Relaxed crystal structures

GaGe2P (I-42d), relaxed in r2SCAN:
{"group": "I-42d", "cell": {"a": 5.599, "c": 11.091}, "sites": [["Ge", "8d", 0.2582, 0.25, 0.125], ["Ga", "4a", 0, 0, 0], ["P", "4b", 0, 0, 0.5]]}

GaSi2P (I-42d), relaxed in r2SCAN:
{"group": "I-42d", "cell": {"a": 5.449, "c": 10.769}, "sites": [["Si", "8d", 0.2626, 0.25, 0.125], ["Ga", "4a", 0, 0, 0], ["P", "4b", 0, 0, 0.5]]}

B2SbP (I-42d), relaxed in r2SCAN:
{"group": "I-42d", "cell": {"a": 4.898, "c": 9.664}, "sites": [["B", "8d", 0.2996, 0.25, 0.125], ["Sb", "4a", 0, 0, 0], ["P", "4b", 0, 0, 0.5]]}

B2AsP (I-42d), relaxed in HSEsol:
{"group": "I-42d", "cell": {"a": 4.626, "c": 9.239}, "sites": [["B", "8d", 0.268, 0.25, 0.125], ["As", "4a", 0, 0, 0], ["P", "4b", 0, 0, 0.5]]}

B2AsP (Pmn21), relaxed in r2SCAN:
{"group": "Pmn2_1", "cell": {"a": 3.294, "b": 6.592, "c": 4.656}, "sites": [["As", "2a", 0, 0.1294, 0], ["P", "2a", 0, 0.6206, 0.0042], ["B", "2a", 0, 0.3846, 0.2639], ["B", "2a", 0, 0.8656, 0.2395]]}
